Relaxed structures from a DFT study of I on Te's site in free-standing monolayer 2H-MoTe2

They can include metastable forms and reference structures, such as a clean host or a free molecule. Learned potentials proposed many of the starting structures, and made any amorphous part.

A slab (IMo36Te71, net moment 1 μB), relaxed in HSE06:
108
Lattice="21.0747 0 0 -10.5374 18.2512 0 0 0 20" pbc="T T F"
Te 3.492 2.029 8.212
Te 7.02 2.031 8.189
Te 10.534 2.031 8.19
Te 14.049 2.029 8.199
Te 17.558 2.032 8.231
Te 1.746 5.05 8.212
Te -1.769 5.113 8.169
Te 5.26 5.066 8.205
Te 8.779 5.072 8.188
Te 12.297 5.073 8.192
Te 15.811 5.084 8.207
Te -3.517 8.127 8.193
Te 0.001 8.109 8.211
Te 3.511 8.106 8.191
Te 7.025 8.11 8.186
Te 10.537 8.113 8.189
Te 14.049 8.117 8.189
Te -5.263 11.156 8.189
Te -1.753 11.156 8.189
Te 1.756 11.152 8.187
Te 5.267 11.15 8.189
Te 8.784 11.157 8.192
Te 12.298 11.151 8.184
Te -7.012 14.184 8.192
Te -3.507 14.196 8.186
Te 0 14.195 8.19
Te 3.512 14.194 8.194
Te 7.025 14.197 8.191
Te 10.55 14.198 8.203
Te -8.743 17.204 8.159
Te -5.267 17.239 8.208
Te -1.756 17.238 8.187
Te 1.753 17.239 8.191
Te 5.25 17.229 8.179
Te 8.782 17.243 8.238
Te -0.045 2.001 8.284
Mo 7.036 0.008 9.979
Mo 10.533 0 9.976
Mo 5.268 3.03 9.989
Mo 8.774 3.046 9.976
Mo 12.287 3.044 9.978
Mo 1.777 3.053 10.016
Mo 15.785 3.059 9.992
Mo -1.815 3.19 10.011
Mo -3.499 6.116 9.994
Mo -0.01 6.07 9.997
Mo 3.5 6.088 9.99
Mo 7.026 6.087 9.978
Mo 10.536 6.085 9.976
Mo 14.047 6.098 9.982
Mo -5.272 9.135 9.979
Mo -1.764 9.138 9.983
Mo 1.767 9.132 9.981
Mo 5.27 9.119 9.975
Mo 8.778 9.125 9.974
Mo 12.294 9.129 9.976
Mo -7.02 12.157 9.977
Mo -3.506 12.172 9.977
Mo 0.002 12.166 9.977
Mo 3.509 12.162 9.976
Mo 7.02 12.167 9.975
Mo 10.551 12.162 9.978
Mo -8.747 15.21 9.99
Mo -5.258 15.197 9.981
Mo -1.757 15.21 9.976
Mo 1.752 15.21 9.977
Mo 5.265 15.212 9.982
Mo 8.779 15.181 9.987
Mo -10.418 18.126 10.009
Mo -7.039 18.247 9.994
Mo 3.508 18.242 9.983
Mo 6.956 18.225 9.999
I -0.041 2.004 11.774
Te 3.532 2.02 11.787
Te 7.034 2.028 11.772
Te 10.532 2.03 11.763
Te 14.034 2.028 11.769
Te 17.523 2.033 11.769
Te -1.774 5.15 11.837
Te 1.76 5.088 11.79
Te 5.272 5.072 11.765
Te 8.782 5.073 11.764
Te 12.291 5.073 11.764
Te 15.8 5.09 11.771
Te -3.522 8.141 11.777
Te 0.003 8.124 11.763
Te 3.517 8.12 11.771
Te 7.027 8.113 11.765
Te 10.536 8.113 11.761
Te 14.046 8.121 11.768
Te 12.298 11.149 11.769
Te -5.263 11.158 11.766
Te -1.753 11.163 11.769
Te 1.757 11.157 11.769
Te 5.268 11.15 11.761
Te 8.782 11.154 11.759
Te -7.004 14.173 11.771
Te -3.503 14.194 11.77
Te 0 14.196 11.763
Te 3.508 14.19 11.762
Te 7.018 14.184 11.771
Te 10.55 14.185 11.765
Te -8.712 17.18 11.841
Te -5.254 17.233 11.761
Te -1.753 17.236 11.767
Te 1.747 17.236 11.767
Te 5.236 17.219 11.798
Te 8.768 17.209 11.756

A slab (IMo36Te71, net moment 1 μB), relaxed in HSE06:
108
Lattice="21.0747 0 0 -10.5374 18.2512 0 0 0 20" pbc="T T F"
Te 3.491 2.03 8.212
Te 7.019 2.03 8.188
Te 10.534 2.029 8.186
Te 14.051 2.028 8.193
Te 17.564 2.029 8.233
Te -1.767 5.117 8.165
Te 1.747 5.05 8.212
Te 5.26 5.065 8.202
Te 8.779 5.071 8.183
Te 12.297 5.072 8.188
Te 15.813 5.082 8.201
Te -3.516 8.128 8.19
Te 0.002 8.111 8.205
Te 3.512 8.106 8.188
Te 7.025 8.109 8.183
Te 10.538 8.112 8.184
Te 14.05 8.117 8.182
Te -5.262 11.157 8.183
Te -1.753 11.157 8.184
Te 1.757 11.153 8.184
Te 5.268 11.15 8.185
Te 8.784 11.156 8.188
Te 12.298 11.151 8.182
Te -7.012 14.184 8.19
Te -3.508 14.197 8.184
Te 0.001 14.196 8.185
Te 3.513 14.194 8.189
Te 7.026 14.197 8.193
Te 10.551 14.195 8.201
Te -8.746 17.205 8.165
Te -5.268 17.24 8.205
Te -1.756 17.238 8.184
Te 1.755 17.239 8.19
Te 5.253 17.228 8.176
Te 8.783 17.238 8.233
Te -0.045 2.002 8.282
Mo 7.035 0.006 9.978
Mo 10.533 0.001 9.973
Mo 5.267 3.031 9.988
Mo 8.776 3.045 9.973
Mo 12.288 3.04 9.974
Mo 1.774 3.052 10.016
Mo 15.783 3.059 9.988
Mo -1.809 3.198 10.009
Mo -3.499 6.115 9.99
Mo -0.01 6.075 9.994
Mo 3.502 6.088 9.988
Mo 7.027 6.085 9.975
Mo 10.535 6.084 9.97
Mo 14.05 6.098 9.976
Mo -5.274 9.136 9.974
Mo -1.761 9.139 9.979
Mo 1.767 9.132 9.978
Mo 5.269 9.12 9.973
Mo 8.78 9.124 9.97
Mo 12.295 9.127 9.971
Mo -7.018 12.158 9.974
Mo -3.506 12.171 9.973
Mo 0.001 12.167 9.973
Mo 3.511 12.163 9.973
Mo 7.021 12.164 9.973
Mo 10.55 12.161 9.976
Mo -8.747 15.206 9.99
Mo -5.259 15.198 9.979
Mo -1.756 15.211 9.973
Mo 1.754 15.208 9.974
Mo 5.262 15.212 9.98
Mo 8.784 15.181 9.988
Mo -10.428 18.128 10.009
Mo -7.037 18.247 9.994
Mo 3.511 18.244 9.98
Mo 6.962 18.215 9.997
I -0.042 2.004 11.772
Te 3.531 2.021 11.787
Te 7.035 2.028 11.769
Te 10.534 2.03 11.759
Te 14.036 2.028 11.767
Te 17.527 2.033 11.762
Te 1.759 5.09 11.787
Te 5.273 5.073 11.764
Te 8.783 5.072 11.761
Te 12.292 5.073 11.757
Te 15.801 5.089 11.766
Te -1.773 5.155 11.835
Te -3.522 8.143 11.77
Te 0.004 8.127 11.761
Te 3.518 8.12 11.769
Te 7.028 8.113 11.76
Te 10.537 8.112 11.756
Te 14.047 8.12 11.764
Te 5.268 11.15 11.759
Te 12.299 11.147 11.764
Te -5.262 11.157 11.763
Te -1.753 11.163 11.766
Te 1.757 11.158 11.764
Te 8.783 11.151 11.757
Te -7.003 14.172 11.77
Te -3.502 14.194 11.766
Te 0 14.196 11.76
Te 3.507 14.189 11.762
Te 7.018 14.183 11.767
Te 10.551 14.181 11.766
Te -8.715 17.18 11.835
Te -5.254 17.233 11.761
Te -1.752 17.236 11.764
Te 1.749 17.236 11.762
Te 5.237 17.219 11.797
Te 8.768 17.204 11.762

A slab (IMo36Te71, charge -1, net moment 2 μB), relaxed in HSE06:
108
Lattice="21.0747 0 0 -10.5374 18.2512 0 0 0 20" pbc="T T F"
Te 3.564 1.985 8.152
Te 7.039 2.019 8.193
Te 10.534 2.022 8.185
Te 14.032 2.024 8.195
Te 17.514 2.03 8.195
Te 5.251 5.047 8.207
Te -1.791 5.132 8.17
Te 8.773 5.067 8.182
Te 12.282 5.072 8.19
Te 15.79 5.08 8.203
Te -3.521 8.136 8.201
Te -0.01 8.135 8.183
Te 3.499 8.101 8.183
Te 7.012 8.104 8.192
Te 10.527 8.115 8.186
Te 14.04 8.12 8.186
Te -5.268 11.162 8.186
Te -1.756 11.165 8.183
Te 1.755 11.151 8.193
Te 5.266 11.152 8.186
Te 8.779 11.163 8.19
Te 12.291 11.158 8.185
Te -7.011 14.187 8.191
Te -3.5 14.192 8.184
Te 0.004 14.194 8.186
Te 3.513 14.195 8.19
Te 7.027 14.208 8.188
Te 10.549 14.215 8.206
Te -8.725 17.214 8.159
Te -5.246 17.223 8.209
Te -1.746 17.229 8.182
Te 1.75 17.232 8.187
Te 5.245 17.231 8.179
Te -0.032 2.049 8.31
Te 1.71 5.033 8.263
Te 8.792 17.281 8.253
Mo 17.471 0.004 9.996
Mo 1.937 2.947 10.006
Mo 5.277 2.995 9.989
Mo 8.788 3.044 9.974
Mo 12.274 3.039 9.975
Mo 15.762 3.047 9.988
Mo 19.15 3.183 10.006
Mo 3.513 6.099 9.984
Mo 7.023 6.069 9.975
Mo 10.522 6.086 9.972
Mo 14.029 6.099 9.976
Mo 17.54 6.117 9.99
Mo -0.083 6.155 9.997
Mo 1.754 9.123 9.979
Mo 5.252 9.124 9.972
Mo 8.772 9.13 9.971
Mo 12.284 9.132 9.972
Mo 15.788 9.146 9.975
Mo -1.751 9.16 9.981
Mo -7.024 12.163 9.975
Mo -3.506 12.174 9.975
Mo -0.005 12.173 9.975
Mo 3.514 12.167 9.973
Mo 7.018 12.174 9.972
Mo 10.544 12.171 9.975
Mo -8.738 15.219 9.99
Mo -5.249 15.184 9.98
Mo -1.749 15.207 9.975
Mo 1.753 15.207 9.975
Mo 5.264 15.212 9.979
Mo 8.774 15.198 9.985
Mo -10.383 18.142 10.007
Mo -7.004 18.239 9.996
Mo -3.48 18.243 9.98
Mo -0.004 18.244 9.975
Mo 3.495 18.236 9.98
I -0.038 2.05 11.746
Te 1.734 5.064 11.725
Te 8.776 17.245 11.737
Te 3.598 1.972 11.848
Te 7.054 2.018 11.768
Te 10.533 2.023 11.763
Te 14.017 2.023 11.766
Te 17.481 2.029 11.801
Te 5.261 5.055 11.756
Te 8.776 5.069 11.764
Te 12.278 5.073 11.757
Te 15.778 5.086 11.764
Te -1.805 5.163 11.829
Te -3.528 8.149 11.761
Te 3.507 8.112 11.772
Te 7.014 8.107 11.752
Te 10.526 8.116 11.755
Te 14.036 8.123 11.762
Te -0.008 8.153 11.788
Te -5.268 11.162 11.763
Te -1.756 11.171 11.771
Te 1.757 11.156 11.757
Te 5.267 11.152 11.758
Te 8.777 11.16 11.755
Te 12.291 11.155 11.762
Te -7.003 14.175 11.77
Te -3.496 14.189 11.769
Te 0.004 14.194 11.764
Te 3.51 14.191 11.76
Te 7.02 14.195 11.767
Te 10.547 14.202 11.759
Te -8.696 17.19 11.842
Te -5.232 17.215 11.761
Te -1.742 17.226 11.771
Te 1.745 17.23 11.766
Te 5.231 17.221 11.792

A slab (IMo36Te71, charge -1), relaxed in HSE06:
108
Lattice="21.0747 0 0 -10.5374 18.2512 0 0 0 20" pbc="T T F"
Te 1.763 5.188 8.086
Te 6.993 2.031 8.18
Te 10.536 2.034 8.188
Te 14.068 2.035 8.195
Te 17.616 2.038 8.204
Te -1.704 5.063 8.233
Te 5.233 5.074 8.201
Te 8.76 5.066 8.203
Te 12.3 5.068 8.184
Te 15.838 5.062 8.209
Te -3.495 8.106 8.188
Te 3.517 8.144 8.211
Te 7.018 8.113 8.179
Te 10.537 8.102 8.19
Te 14.06 8.101 8.196
Te 0.007 8.152 8.203
Te -5.255 11.144 8.193
Te 8.777 11.142 8.195
Te 12.297 11.142 8.187
Te -1.745 11.171 8.191
Te 1.763 11.185 8.179
Te 5.268 11.17 8.187
Te -7.009 14.182 8.216
Te -3.498 14.193 8.182
Te 0.009 14.214 8.188
Te 3.518 14.213 8.191
Te 7.02 14.189 8.188
Te 10.525 14.176 8.213
Te -8.779 17.18 8.198
Te -5.258 17.216 8.171
Te 8.781 17.206 8.178
Te -1.765 17.251 8.209
Te 1.766 17.252 8.184
Te 5.296 17.253 8.218
Te 0.09 1.981 8.315
Te 3.415 2.007 8.325
Mo 6.994 0.012 9.982
Mo 10.553 0.011 9.975
Mo 14.049 0.011 9.98
Mo 17.613 0.012 9.997
Mo 8.766 3.022 9.974
Mo 12.298 3.049 9.975
Mo 15.831 3.026 9.99
Mo 19.322 3.031 10.015
Mo 5.288 3.056 9.986
Mo 1.733 3.392 10.005
Mo -3.485 6.099 9.991
Mo 0.077 6.134 9.994
Mo 3.459 6.11 9.991
Mo 6.997 6.106 9.977
Mo 10.543 6.075 9.973
Mo 14.056 6.071 9.978
Mo -5.25 9.113 9.977
Mo 8.773 9.109 9.975
Mo 12.296 9.119 9.975
Mo -1.762 9.151 9.98
Mo 1.757 9.185 9.982
Mo 5.292 9.153 9.977
Mo 10.538 12.138 9.981
Mo 14.056 12.137 9.979
Mo -3.501 12.177 9.977
Mo 0.017 12.189 9.976
Mo 3.51 12.186 9.977
Mo 7.019 12.171 9.979
Mo -5.22 15.209 9.985
Mo -1.751 15.204 9.977
Mo 1.763 15.231 9.976
Mo 5.277 15.203 9.983
Mo 8.744 15.2 9.994
Mo 12.289 15.173 9.996
Mo -7.014 18.083 10.003
Mo 10.517 18.061 10.017
I 0.086 1.978 11.728
Te 3.46 2.014 11.674
Te 8.763 5.066 11.745
Te -1.758 17.249 11.746
Te 7.008 2.033 11.779
Te 10.535 2.035 11.76
Te 14.052 2.034 11.766
Te 17.574 2.03 11.797
Te -1.714 5.098 11.768
Te 5.244 5.08 11.766
Te 12.295 5.068 11.766
Te 15.825 5.069 11.763
Te -3.499 8.12 11.776
Te 7.021 8.114 11.773
Te 10.537 8.101 11.758
Te 14.058 8.103 11.757
Te 0.005 8.166 11.767
Te 3.522 8.156 11.754
Te -5.254 11.143 11.76
Te 8.775 11.137 11.76
Te 12.298 11.137 11.769
Te -1.745 11.175 11.763
Te 1.762 11.19 11.777
Te 5.267 11.169 11.767
Te -6.997 14.167 11.755
Te -3.49 14.189 11.776
Te 0.01 14.214 11.764
Te 3.512 14.211 11.765
Te 7.01 14.177 11.781
Te 10.521 14.161 11.766
Te -8.759 17.145 11.815
Te -5.238 17.207 11.809
Te 5.281 17.247 11.755
Te 8.75 17.182 11.829
Te 1.76 17.25 11.769
Te 1.765 5.224 11.914

A slab (IMo36Te71, charge -2, net moment 1 μB), relaxed in HSE06:
108
Lattice="21.0747 0 0 -10.5374 18.2512 0 0 0 20" pbc="T T F"
Te 5.326 5.018 8.147
Te -1.852 5.1 8.103
Te 3.564 2.006 8.158
Te 7.051 2.011 8.199
Te 10.543 2.013 8.181
Te 14.03 2.014 8.191
Te 17.509 2.024 8.204
Te 8.802 5.057 8.181
Te 12.287 5.062 8.186
Te 15.772 5.07 8.202
Te -3.527 8.119 8.204
Te -0.006 8.122 8.217
Te 3.495 8.095 8.219
Te 7.021 8.09 8.197
Te 10.534 8.112 8.185
Te 14.037 8.117 8.185
Te -5.263 11.158 8.19
Te -1.75 11.161 8.187
Te 1.756 11.189 8.157
Te 5.264 11.151 8.188
Te 8.778 11.161 8.197
Te 12.292 11.16 8.186
Te -7.01 14.191 8.193
Te -3.499 14.193 8.184
Te 0.003 14.198 8.188
Te 3.517 14.199 8.195
Te 7.03 14.211 8.188
Te 10.551 14.22 8.207
Te -8.72 17.226 8.162
Te -5.243 17.226 8.205
Te -1.742 17.227 8.18
Te 1.752 17.231 8.186
Te 5.244 17.229 8.174
Te -0.042 2.07 8.312
Te 1.725 5.088 8.312
Te 8.797 17.288 8.256
Mo 1.925 2.949 10.004
Mo 5.299 3.013 9.988
Mo 8.81 3.034 9.974
Mo 12.278 3.029 9.974
Mo 15.748 3.039 9.988
Mo 19.133 3.213 10.005
Mo 3.684 6.034 9.983
Mo 7.051 6.039 9.975
Mo -0.248 6.078 9.996
Mo 10.541 6.081 9.971
Mo 14.018 6.095 9.976
Mo 17.526 6.086 9.989
Mo 5.279 9.131 9.972
Mo 8.782 9.119 9.971
Mo 12.286 9.132 9.971
Mo 15.782 9.137 9.974
Mo -1.776 9.158 9.98
Mo 1.749 9.23 9.978
Mo -7.022 12.165 9.974
Mo -3.502 12.179 9.975
Mo 0.012 12.18 9.975
Mo 3.503 12.172 9.973
Mo 7.014 12.181 9.973
Mo 10.548 12.175 9.975
Mo -8.737 15.226 9.99
Mo -5.247 15.19 9.979
Mo -1.75 15.211 9.975
Mo 1.753 15.213 9.975
Mo 5.27 15.218 9.979
Mo 8.777 15.201 9.985
Mo -10.381 18.158 10.007
Mo -6.992 18.246 9.994
Mo -3.475 18.232 9.979
Mo 0.001 18.241 9.974
Mo 3.496 18.231 9.98
Mo 6.926 18.244 9.996
I -0.045 2.07 11.743
Te 1.746 5.116 11.672
Te 3.503 8.106 11.736
Te 7.023 8.093 11.747
Te 8.776 11.157 11.748
Te 8.781 17.252 11.735
Te 3.598 1.994 11.837
Te 7.065 2.01 11.76
Te 10.542 2.014 11.767
Te 14.015 2.014 11.769
Te 17.476 2.023 11.792
Te 5.337 5.026 11.815
Te 8.805 5.058 11.765
Te 12.282 5.063 11.76
Te 15.76 5.077 11.765
Te -3.535 8.133 11.757
Te -0.005 8.138 11.753
Te 10.533 8.112 11.756
Te 14.034 8.12 11.762
Te -5.263 11.158 11.758
Te -1.75 11.166 11.765
Te 1.758 11.194 11.794
Te 5.265 11.15 11.756
Te 12.293 11.156 11.76
Te -7.001 14.179 11.767
Te -3.495 14.19 11.768
Te 0.003 14.198 11.761
Te 3.513 14.195 11.756
Te 7.023 14.198 11.768
Te 10.55 14.206 11.758
Te -8.691 17.203 11.838
Te -5.23 17.219 11.763
Te -1.737 17.225 11.772
Te 1.747 17.228 11.767
Te 5.229 17.219 11.797
Te -1.868 5.132 11.897

A slab (IMo36Te71, charge -2, net moment 1 μB), relaxed in HSE06:
108
Lattice="21.0747 0 0 -10.5374 18.2512 0 0 0 20" pbc="T T F"
Te 3.548 1.985 8.062
Te 10.601 1.992 8.125
Te 14.053 2.011 8.188
Te 17.508 1.991 8.16
Te -1.76 5.046 8.24
Te 5.278 5.067 8.205
Te 8.781 5.068 8.205
Te 12.293 5.055 8.193
Te 15.802 5.052 8.197
Te -3.51 8.111 8.2
Te -0.002 8.136 8.156
Te 3.507 8.102 8.189
Te 7.021 8.145 8.166
Te 10.534 8.118 8.182
Te 14.047 8.108 8.19
Te 1.753 11.15 8.196
Te -5.271 11.163 8.18
Te -1.761 11.158 8.185
Te 5.261 11.156 8.179
Te 8.782 11.166 8.18
Te 12.291 11.173 8.194
Te -7.027 14.217 8.175
Te -3.509 14.211 8.204
Te 0.001 14.192 8.176
Te 3.507 14.185 8.176
Te 7.015 14.189 8.193
Te 10.529 14.227 8.196
Te -5.233 17.244 8.17
Te -1.738 17.246 8.178
Te 1.757 17.217 8.193
Te 5.251 17.219 8.197
Te 8.727 17.223 8.159
Te -0.011 2.049 8.284
Te 7.039 2.075 8.276
Te 1.74 5.023 8.269
Te -8.776 17.3 8.275
Mo 10.551 0.005 9.972
Mo 3.648 0.073 9.993
Mo 1.995 2.902 10.001
Mo 5.105 3.008 9.99
Mo 8.971 3.006 9.972
Mo 12.303 3.005 9.973
Mo 15.794 3.008 9.988
Mo 19.135 2.979 10.008
Mo 3.538 6.103 9.981
Mo 10.55 6.098 9.969
Mo 14.048 6.071 9.973
Mo 17.53 6.088 9.985
Mo -0.031 6.192 9.993
Mo 7.029 6.163 9.972
Mo -5.275 9.141 9.97
Mo -1.74 9.14 9.977
Mo 1.743 9.121 9.976
Mo 5.266 9.145 9.97
Mo 8.778 9.144 9.967
Mo 12.289 9.134 9.967
Mo -7.014 12.191 9.969
Mo -3.516 12.165 9.97
Mo -0.01 12.177 9.971
Mo 3.515 12.174 9.97
Mo 7.018 12.16 9.97
Mo 10.523 12.19 9.97
Mo -8.768 15.19 9.98
Mo -5.284 15.227 9.975
Mo -1.725 15.225 9.972
Mo 1.757 15.183 9.972
Mo 5.248 15.189 9.976
Mo 8.75 15.225 9.984
Mo -3.484 18.201 9.979
Mo 3.504 18.237 9.977
Mo 6.992 18.239 9.993
Mo 10.378 18.175 10
Te 7.054 2.073 11.683
Te 1.763 5.053 11.717
Te 8.784 5.071 11.736
Te 12.288 5.057 11.749
Te 14.044 8.113 11.749
Te 1.754 11.155 11.748
Te 12.292 11.17 11.743
Te -3.506 14.207 11.739
Te -8.762 17.268 11.703
Te 10.599 1.993 11.818
Te 14.038 2.009 11.769
Te 17.472 1.978 11.837
I -0.012 2.06 11.757
Te -1.781 5.08 11.75
Te 5.289 5.077 11.754
Te 15.79 5.059 11.765
Te -3.517 8.125 11.753
Te 3.514 8.114 11.761
Te 7.024 8.149 11.772
Te 10.534 8.119 11.753
Te -0.001 8.154 11.808
Te -5.273 11.164 11.758
Te -1.762 11.164 11.76
Te 5.262 11.155 11.76
Te 8.781 11.163 11.757
Te -7.021 14.206 11.772
Te 0.001 14.191 11.766
Te 3.503 14.182 11.769
Te 7.007 14.177 11.759
Te 10.531 14.214 11.759
Te -5.22 17.232 11.794
Te -1.733 17.243 11.771
Te 1.752 17.214 11.754
Te 5.238 17.209 11.767
Te 8.7 17.197 11.83
Te 3.582 1.973 11.938

A slab (IMo36Te71, charge +1), relaxed in rev-vdW-DF2:
108
Lattice="21.2289 0 0 -10.6145 18.3848 0 0 0 20" pbc="T T F"
Te 0 2.042 8.224
Te 7.075 2.047 8.175
Te 10.614 2.045 8.171
Te 14.154 2.047 8.175
Te 3.533 2.054 8.193
Te 17.696 2.053 8.193
Te -1.776 5.096 8.193
Te 1.776 5.096 8.193
Te 5.31 5.109 8.181
Te 8.846 5.11 8.169
Te 12.383 5.109 8.169
Te 15.919 5.108 8.181
Te -3.541 8.167 8.175
Te 0 8.158 8.186
Te 3.541 8.167 8.175
Te 7.079 8.171 8.169
Te 10.615 8.171 8.168
Te 14.15 8.171 8.169
Te -5.309 11.234 8.171
Te -1.77 11.23 8.173
Te 1.77 11.23 8.173
Te 5.309 11.234 8.171
Te 8.847 11.233 8.169
Te 12.382 11.233 8.169
Te -7.081 14.298 8.175
Te -3.543 14.301 8.173
Te 0 14.299 8.173
Te 3.543 14.301 8.173
Te 7.081 14.299 8.175
Te 10.615 14.296 8.181
Te -8.858 17.363 8.193
Te -5.318 17.37 8.186
Te -1.772 17.366 8.173
Te 1.773 17.367 8.173
Te 5.318 17.369 8.186
Te 8.858 17.363 8.193
Mo 3.521 0.011 9.999
Mo 7.075 0.007 9.987
Mo 10.614 0.002 9.982
Mo 14.155 0.007 9.987
Mo 17.708 0.01 9.999
Mo 1.788 3.074 10.021
Mo 5.313 3.067 9.997
Mo 8.846 3.069 9.982
Mo 12.383 3.069 9.982
Mo 15.916 3.067 9.997
Mo 19.441 3.074 10.021
Mo 0 6.107 10
Mo 3.543 6.132 9.997
Mo 7.082 6.131 9.985
Mo 10.614 6.13 9.98
Mo 14.147 6.131 9.985
Mo 17.686 6.131 9.997
Mo -1.774 9.187 9.987
Mo 1.774 9.187 9.987
Mo 5.311 9.191 9.982
Mo 8.847 9.192 9.98
Mo 12.382 9.192 9.98
Mo 15.917 9.19 9.982
Mo -3.54 12.255 9.982
Mo 0 12.253 9.982
Mo 3.54 12.255 9.982
Mo 7.08 12.254 9.982
Mo 10.614 12.25 9.985
Mo 14.149 12.254 9.982
Mo -5.314 15.319 9.987
Mo -1.772 15.323 9.982
Mo 1.772 15.322 9.982
Mo 5.314 15.319 9.987
Mo 8.845 15.315 9.997
Mo 12.384 15.315 9.997
Mo 10.614 18.363 10.021
I 0 2.042 11.832
Te 3.571 2.045 11.818
Te 7.091 2.045 11.801
Te 10.614 2.045 11.792
Te 14.138 2.045 11.801
Te 17.658 2.044 11.818
Te -1.787 5.133 11.818
Te 1.787 5.134 11.818
Te 5.322 5.116 11.804
Te 8.851 5.11 11.795
Te 12.378 5.11 11.794
Te 15.907 5.115 11.804
Te -3.547 8.182 11.801
Te 0 8.171 11.797
Te 3.547 8.182 11.801
Te 7.082 8.174 11.795
Te 10.614 8.171 11.792
Te 14.147 8.174 11.795
Te -5.309 11.234 11.792
Te -1.77 11.236 11.794
Te 1.77 11.236 11.794
Te 5.309 11.234 11.792
Te 8.845 11.229 11.795
Te 12.384 11.229 11.795
Te -7.071 14.286 11.801
Te -3.538 14.298 11.794
Te 0 14.299 11.79
Te 3.538 14.298 11.794
Te 7.071 14.286 11.801
Te 10.615 14.282 11.804
Te -8.83 17.335 11.818
Te 8.831 17.335 11.819
Te -5.306 17.363 11.797
Te -1.768 17.364 11.794
Te 1.768 17.364 11.793
Te 5.306 17.363 11.797

A slab (IMo36Te71, net moment 1 μB), relaxed in rev-vdW-DF2:
108
Lattice="21.2289 0 0 -10.6145 18.3848 0 0 0 20" pbc="T T F"
Te 0.016 2.034 8.245
Te 3.538 2.047 8.196
Te 7.074 2.045 8.183
Te 10.616 2.043 8.175
Te 14.157 2.044 8.179
Te 17.7 2.049 8.192
Te -1.77 5.094 8.194
Te 1.776 5.112 8.183
Te 5.307 5.111 8.183
Te 8.845 5.109 8.172
Te 12.385 5.108 8.171
Te 15.924 5.105 8.186
Te -3.537 8.166 8.179
Te 0 8.162 8.19
Te 3.541 8.171 8.181
Te 7.078 8.172 8.172
Te 10.616 8.17 8.172
Te 14.152 8.17 8.171
Te -5.307 11.234 8.175
Te -1.768 11.232 8.174
Te 1.77 11.232 8.175
Te 5.306 11.235 8.172
Te 8.845 11.233 8.172
Te 12.382 11.235 8.172
Te -7.079 14.302 8.183
Te -3.537 14.299 8.175
Te 0.003 14.297 8.176
Te 3.541 14.299 8.174
Te 7.077 14.296 8.18
Te 10.61 14.298 8.182
Te -8.849 17.361 8.196
Te -5.308 17.365 8.182
Te -1.768 17.363 8.175
Te 1.772 17.364 8.173
Te 5.314 17.367 8.189
Te 8.844 17.356 8.182
Mo 14.15 0 9.988
Mo 17.702 0.008 10.001
Mo 1.817 3.12 10.014
Mo 5.312 3.076 9.997
Mo 8.85 3.07 9.983
Mo 12.385 3.069 9.983
Mo 15.924 3.061 9.998
Mo 19.428 3.078 10.022
Mo -3.536 6.128 9.998
Mo 0 6.113 10.002
Mo 3.537 6.134 9.998
Mo 7.079 6.133 9.986
Mo 10.616 6.126 9.981
Mo 14.149 6.131 9.985
Mo -1.771 9.194 9.988
Mo 1.772 9.194 9.989
Mo 5.314 9.196 9.984
Mo 8.846 9.192 9.981
Mo 12.386 9.193 9.981
Mo 15.918 9.189 9.983
Mo 7.076 12.248 9.983
Mo -3.535 12.255 9.983
Mo 0.001 12.251 9.983
Mo 3.538 12.256 9.984
Mo 10.612 12.252 9.985
Mo 14.15 12.251 9.983
Mo -5.3 15.322 9.988
Mo -1.767 15.32 9.983
Mo 1.774 15.322 9.983
Mo 5.307 15.316 9.988
Mo 8.839 15.318 9.997
Mo 12.375 15.311 9.996
Mo 10.59 18.316 10.013
Mo -7.07 18.382 10.001
Mo -3.535 18.378 9.988
Mo 0.003 18.383 9.983
I 0.009 2.037 11.824
Te 3.572 2.044 11.811
Te 7.089 2.043 11.794
Te 10.616 2.044 11.79
Te 14.142 2.042 11.798
Te 17.662 2.039 11.822
Te -1.781 5.131 11.82
Te 1.784 5.144 11.829
Te 5.318 5.118 11.803
Te 8.849 5.11 11.793
Te 12.381 5.109 11.794
Te 15.911 5.112 11.8
Te -3.544 8.181 11.799
Te 0 8.176 11.796
Te 3.547 8.184 11.799
Te 7.081 8.175 11.794
Te 10.616 8.171 11.789
Te 14.149 8.173 11.794
Te -5.307 11.234 11.79
Te -1.768 11.238 11.796
Te 1.77 11.237 11.795
Te 5.307 11.235 11.795
Te 8.845 11.23 11.793
Te 12.383 11.232 11.792
Te -7.071 14.29 11.793
Te -3.533 14.296 11.794
Te 0.002 14.298 11.79
Te 3.536 14.296 11.795
Te 7.069 14.285 11.798
Te 10.609 14.285 11.802
Te -8.829 17.334 11.81
Te 8.82 17.332 11.828
Te -5.297 17.358 11.803
Te -1.763 17.361 11.794
Te 1.768 17.361 11.795
Te 5.303 17.36 11.795
